Relaxed structures: Pm-3m NbRh3(111) on P-3m1 Mg3Sb2(0001)

3 cells of NbRh3(111) on 4 of Mg3Sb2(0001), with [11-2] along [11-20]; the film is strained by −3.6% and −3.6% in the plane and +2.3% along its normal. The learned potential PET-MAD placed the film on the substrate, for up to three pairs of terminations. DFT then relaxed up to 6 Å on each side of the interface, with the rest of the substrate held and the rest of the film rigid, and the same atoms of each slab alone.

The interface (48 Mg, 18 Nb, 54 Rh and 32 Sb atoms), relaxed in r2SCAN+rVV10:
152
Lattice="9.1181 0 0 -4.5591 7.8965 0 0 0 53.76" pbc="T T F"
Mg 2.277 1.322 6.969
Mg 6.837 1.322 6.969
Mg -0.002 5.27 6.969
Mg 4.557 5.27 6.969
Sb -0.002 2.638 7.681
Sb 4.557 2.638 7.681
Sb -2.281 6.586 7.681
Sb 2.278 6.586 7.681
Mg 0.008 0.003 9.417
Mg 4.567 0.003 9.417
Mg -2.272 3.952 9.417
Mg 2.287 3.952 9.417
Sb 2.28 1.315 11.006
Sb 6.839 1.315 11.006
Sb 0.001 5.263 11.006
Sb 4.56 5.263 11.006
Mg 0 2.632 12.012
Mg 4.559 2.632 12.012
Mg -2.28 6.58 12.012
Mg 2.279 6.58 12.012
Mg 2.28 1.316 13.929
Mg 6.839 1.316 13.929
Mg 0 5.264 13.929
Mg 4.559 5.264 13.929
Sb 0 2.632 14.934
Sb 4.559 2.632 14.934
Sb -2.28 6.58 14.934
Sb 2.279 6.58 14.934
Mg 0 0 16.572
Mg 4.559 0 16.572
Mg -2.279 3.948 16.572
Mg 2.28 3.948 16.572
Sb 2.28 1.316 18.209
Sb 6.839 1.316 18.209
Sb 0 5.264 18.209
Sb 4.559 5.264 18.209
Mg 0 2.632 19.215
Mg 4.559 2.632 19.215
Mg -2.28 6.58 19.215
Mg 2.279 6.58 19.215
Mg 2.28 1.316 21.132
Mg 6.839 1.316 21.132
Mg 0 5.264 21.132
Mg 4.559 5.264 21.132
Sb 0 2.632 22.138
Sb 4.559 2.632 22.138
Sb -2.28 6.58 22.138
Sb 2.279 6.58 22.138
Mg 0 0 23.775
Mg 4.559 0 23.775
Mg -2.279 3.948 23.775
Mg 2.28 3.948 23.775
Sb 2.28 1.316 25.413
Sb 6.839 1.316 25.413
Sb 0 5.264 25.413
Sb 4.559 5.264 25.413
Mg 0 2.632 26.418
Mg 4.559 2.632 26.418
Mg -2.28 6.58 26.418
Mg 2.279 6.58 26.418
Mg 2.28 1.316 28.335
Mg 6.839 1.316 28.335
Mg 0 5.264 28.335
Mg 4.559 5.264 28.335
Sb 4.535 2.614 29.409
Sb 0.002 2.651 29.418
Sb -2.304 6.562 29.436
Sb 2.297 6.601 29.377
Mg 0.005 7.834 30.739
Mg 6.775 3.893 30.795
Mg 2.277 4.006 30.794
Mg 0.023 0.066 30.865
Sb 3.685 4.832 33.119
Mg 4.075 1.826 33.2
Sb 6.808 2.385 33.221
Mg -2.901 5.921 33.174
Sb -0.079 6.335 33.19
Mg 2.54 7.424 33.186
Sb 1.406 0.95 33.284
Mg 0.358 3.577 33.278
Rh 3.048 0.954 35.508
Rh 0.773 2.259 35.541
Rh 5.341 2.256 35.526
Rh -1.498 3.577 35.504
Rh 0.765 4.905 35.529
Rh 5.321 4.892 35.515
Rh 3.079 6.199 35.51
Rh -3.785 7.501 35.48
Rh 0.764 7.543 35.488
Nb 7.631 0.949 35.706
Nb 3.047 3.567 35.675
Nb -1.513 6.216 35.728
Nb 1.527 0.927 37.709
Nb 6.085 3.57 37.699
Nb 1.529 6.208 37.684
Rh 6.08 0.93 37.805
Rh 3.813 2.242 37.807
Rh -0.752 2.256 37.844
Rh 1.516 3.571 37.807
Rh -0.753 4.874 37.819
Rh 3.797 4.879 37.829
Rh -3.05 6.189 37.832
Rh -0.75 7.521 37.839
Rh 3.805 7.5 37.81
Rh 0.005 0.93 40.066
Nb 4.561 0.934 40.134
Rh 2.279 2.246 40.061
Rh 6.838 2.251 40.074
Nb 0.005 3.562 40.134
Rh 4.566 3.562 40.062
Rh -2.274 4.876 40.066
Rh 2.28 4.883 40.066
Rh 0.007 6.196 40.078
Nb 4.561 6.196 40.139
Rh -2.28 7.513 40.071
Rh 2.279 7.509 40.055
Rh 3.042 0.931 42.335
Nb 7.601 0.931 42.335
Rh 0.762 2.247 42.335
Rh 5.321 2.247 42.335
Rh -1.518 3.563 42.335
Nb 3.041 3.563 42.335
Rh 0.762 4.879 42.335
Rh 5.321 4.879 42.335
Nb -1.517 6.195 42.335
Rh 3.042 6.195 42.335
Rh -3.797 7.511 42.335
Rh 0.762 7.511 42.335
Rh 6.083 0.93 44.586
Rh -0.76 2.243 44.584
Rh 3.799 2.248 44.586
Rh 1.524 3.562 44.586
Rh -0.76 4.881 44.586
Rh 3.799 4.875 44.584
Rh -3.035 6.194 44.586
Rh -0.76 7.508 44.584
Rh 3.799 7.513 44.586
Nb 1.52 0.931 44.698
Nb 6.08 3.563 44.698
Nb 1.52 6.196 44.698
Nb 4.563 0.93 46.764
Nb 0.004 3.562 46.764
Nb 4.563 6.194 46.764
Rh 0.012 0.93 46.854
Rh 2.276 2.237 46.853
Rh 6.835 2.255 46.852
Rh 4.571 3.563 46.854
Rh -2.283 4.869 46.853
Rh 2.276 4.887 46.852
Rh 0.012 6.195 46.854
Rh -2.283 7.519 46.852
Rh 2.276 7.501 46.853

The strained slab of Pm-3m NbRh3(111) alone (18 Nb and 54 Rh atoms), relaxed in r2SCAN+rVV10:
72
Lattice="9.1181 0 0 -4.5591 7.8965 0 0 0 25.6" pbc="T T F"
Rh 3.021 0.939 7.139
Rh 0.747 2.252 7.139
Rh -1.538 3.571 7.139
Rh 5.306 4.884 7.139
Rh 3.021 6.204 7.139
Rh 0.747 7.516 7.139
Rh 5.311 2.265 7.153
Rh 0.752 4.897 7.153
Rh -3.807 7.53 7.153
Nb 7.583 0.937 7.259
Nb 3.024 3.569 7.259
Nb -1.535 6.201 7.259
Nb 1.505 0.939 9.265
Nb 6.064 3.571 9.265
Nb 1.505 6.203 9.265
Rh 6.061 0.937 9.425
Rh -0.775 2.254 9.425
Rh 3.785 2.251 9.425
Rh 1.502 3.569 9.425
Rh -0.774 4.883 9.425
Rh 3.784 4.886 9.425
Rh -3.057 6.201 9.425
Rh -0.775 7.518 9.425
Rh 3.785 7.516 9.425
Rh -0.009 0.942 11.661
Nb 4.544 0.939 11.708
Rh 2.264 2.253 11.662
Rh 6.823 2.261 11.661
Nb -0.015 3.571 11.708
Rh 4.55 3.574 11.661
Rh -2.295 4.886 11.662
Rh 2.264 4.893 11.661
Rh -0.009 6.206 11.661
Nb 4.544 6.203 11.708
Rh -2.295 7.526 11.661
Rh 2.264 7.518 11.662
Rh 3.024 0.938 13.926
Nb 7.583 0.938 13.926
Rh 0.744 2.254 13.926
Rh 5.303 2.254 13.926
Rh -1.535 3.57 13.926
Nb 3.024 3.57 13.926
Rh 0.744 4.886 13.926
Rh 5.303 4.886 13.926
Nb -1.535 6.202 13.926
Rh 3.024 6.202 13.926
Rh -3.815 7.518 13.926
Rh 0.744 7.518 13.926
Rh 6.065 0.937 16.177
Rh -0.777 2.251 16.174
Rh 3.781 2.256 16.177
Rh 1.506 3.569 16.177
Rh -0.778 4.888 16.177
Rh 3.781 4.883 16.174
Rh -3.053 6.201 16.177
Rh -0.777 7.515 16.174
Rh 3.781 7.52 16.177
Nb 1.503 0.938 16.288
Nb 6.062 3.571 16.288
Nb 1.503 6.203 16.288
Rh -0.005 0.938 18.445
Nb 4.545 0.937 18.355
Rh 2.258 2.244 18.444
Rh 6.817 2.262 18.442
Nb -0.014 3.569 18.355
Rh 4.554 3.57 18.445
Rh -2.301 4.876 18.444
Rh 2.258 4.894 18.442
Rh -0.005 6.202 18.445
Nb 4.545 6.202 18.355
Rh -2.301 7.527 18.442
Rh 2.258 7.508 18.444
